Relaxed surfaces of TeSr2As2MgCd (R3m)

Miller indices refer to the conventional cell with roughly a = 4.5 Å, c = 34.1 Å. A slab's termination, or an adsorbate's site, needn't be the most stable one. Unless it was free, the lattice is the bulk crystal's, which may come from another functional.

A (01-15) slab (8 As, 4 Cd, 4 Mg, 8 Sr and 4 Te atoms), relaxed in r2SCAN+rVV10 with the first 12 atoms held:
28
Lattice="4.4935 0 0 2.2468 13.0539 0 0 0 27.5994" pbc="T T F"
As 4.494 0.785 11.779
Sr 4.494 11.559 11.969
Te 2.247 9.18 12.101
Sr 4.494 6.794 12.23
As 2.247 4.542 12.435
Cd 4.494 3.171 13.145
Mg 4.494 0.236 14.454
As 4.494 11.906 15.157
Sr 2.247 9.626 15.346
Te 4.494 7.247 15.479
Sr 2.247 4.86 15.607
As 4.494 2.608 15.813
Mg 4.494 4.049 8.172
As 2.247 2.712 8.441
Sr 4.494 0.436 8.645
Te 4.494 11.146 8.567
Sr 2.247 8.767 8.877
As 4.494 6.516 8.978
Cd 2.247 5.243 9.836
Mg 2.247 2.185 11.089
Cd 2.247 1.22 16.548
Mg 4.494 11.254 17.758
As 2.247 9.938 18.487
Sr 4.494 7.667 18.714
Sr 4.494 2.949 18.943
Te 2.247 5.299 19.008
As 2.247 0.727 19.229
Cd 2.247 12.396 19.398

A (11-20) slab (10 As, 5 Cd, 5 Mg, 10 Sr and 5 Te atoms), relaxed in r2SCAN+rVV10:
35
Lattice="7.783 0 0 2.5943 11.3286 0 0 0 24.387" pbc="T T F"
Te 7.778 0.012 7.446
As 7.696 7.366 7.615
Sr 5.194 2.046 7.776
As 2.648 3.923 7.762
Sr 5.138 9.262 7.757
Mg 7.974 4.799 8.016
Cd 2.412 6.541 8.042
Sr 1.256 1.937 9.842
Sr 9.11 9.356 9.791
Te 6.481 11.312 9.848
Cd 6.549 6.683 9.94
As 6.46 3.841 9.974
Mg 3.881 4.704 9.986
As 3.947 7.511 9.989
Sr 5.173 1.963 12.194
As 2.589 3.862 12.194
Mg 7.811 4.729 12.194
Cd 2.57 6.635 12.194
As 7.801 7.487 12.194
Sr 5.214 9.35 12.194
Te 10.365 11.304 12.194
As 6.46 3.841 14.413
Mg 3.881 4.704 14.401
Cd 6.549 6.683 14.447
As 3.947 7.511 14.398
Sr 1.256 1.937 14.545
Te 6.481 11.312 14.539
Sr 9.11 9.356 14.596
Cd 2.412 6.541 16.345
Mg 7.974 4.799 16.371
Sr 5.194 2.046 16.611
As 2.648 3.923 16.625
Sr 5.138 9.262 16.63
As 7.696 7.366 16.772
Te 7.778 0.012 16.941

A (01-18) slab (8 As, 4 Cd, 4 Mg, 8 Sr and 4 Te atoms), relaxed in r2SCAN+rVV10 with the first 14 atoms held:
28
Lattice="4.4935 0 0 0 15.3632 0 0 0 25.4125" pbc="T T F"
As 2.247 2.873 10.57
Sr 0 5.115 10.864
Cd 0 1.38 10.961
Te 2.247 7.472 11.263
Mg 0 13.592 11.593
Sr 0 9.822 11.657
As 2.247 12.088 11.973
As 0 0.245 13.439
Sr 2.247 2.487 13.733
Cd 2.247 14.114 13.83
Te 0 4.843 14.133
Sr 2.247 7.193 14.526
Mg 2.247 10.964 14.462
As 0 9.459 14.843
As 0 5.569 7.714
Sr 2.247 7.762 8.002
Cd 2.247 4.347 8.22
Te 0 10.176 8.262
Sr 2.247 12.393 8.817
Mg 2.247 0.681 9.084
As 0 14.682 9.089
Cd 0 11.689 16.3
As 2.247 13.054 16.365
Sr 0 15.32 16.593
Te 2.247 2.178 17.127
Mg 0 8.068 17.229
Sr 0 4.612 17.408
As 2.247 6.845 17.614

A (01-12) slab (16 As, 8 Cd, 8 Mg, 16 Sr and 8 Te atoms), relaxed in r2SCAN+rVV10 with the first 26 atoms held:
56
Lattice="8.987 0 0 0 11.6219 0 0 0 30.5732" pbc="T T F"
Sr 0 8.499 12.31
Sr 4.494 8.499 12.31
Mg 2.247 3.74 12.55
Mg 6.74 3.74 12.55
As 2.247 6.405 13.161
As 6.74 6.405 13.161
As 0 2.62 13.625
As 4.494 2.62 13.625
Cd 0 5.299 14.238
Cd 4.494 5.299 14.238
Sr 2.247 0.493 14.468
Sr 6.74 0.493 14.468
Te 0 9.877 15.287
Te 4.494 9.877 15.287
Sr 2.247 7.631 16.103
Sr 6.74 7.631 16.103
Mg 0 2.871 16.344
Mg 4.494 2.871 16.344
As 0 5.536 16.954
As 4.494 5.536 16.954
As 2.247 1.751 17.418
As 6.74 1.751 17.418
Cd 2.247 4.43 18.032
Cd 6.74 4.43 18.032
Sr 0 11.246 18.262
Sr 4.494 11.246 18.262
Te 0 11.348 7.426
Sr 2.057 9.218 8.514
Sr 6.93 9.218 8.514
Mg 4.494 4.698 9.108
Mg 0 4.608 9.194
As 4.494 7.31 9.244
As 0 7.172 9.352
As 2.278 3.498 9.855
As 6.709 3.498 9.855
Sr 0 1.24 10.306
Cd 2.283 6.247 10.493
Cd 6.704 6.247 10.493
Sr 4.494 1.456 10.737
Te 2.285 10.751 11.387
Te 6.702 10.751 11.387
Te 2.209 9.012 19.202
Te 6.778 9.012 19.202
Sr 0 6.682 19.834
Mg 2.223 1.963 20.068
Mg 6.764 1.963 20.068
Sr 4.494 6.92 20.331
As 2.216 4.714 20.756
As 6.771 4.714 20.756
As 4.494 0.957 21.106
As 0 0.826 21.211
Cd 4.494 3.552 21.352
Cd 0 3.447 21.453
Sr 2.428 10.573 22.077
Sr 6.559 10.573 22.077
Te 4.494 8.469 23.181
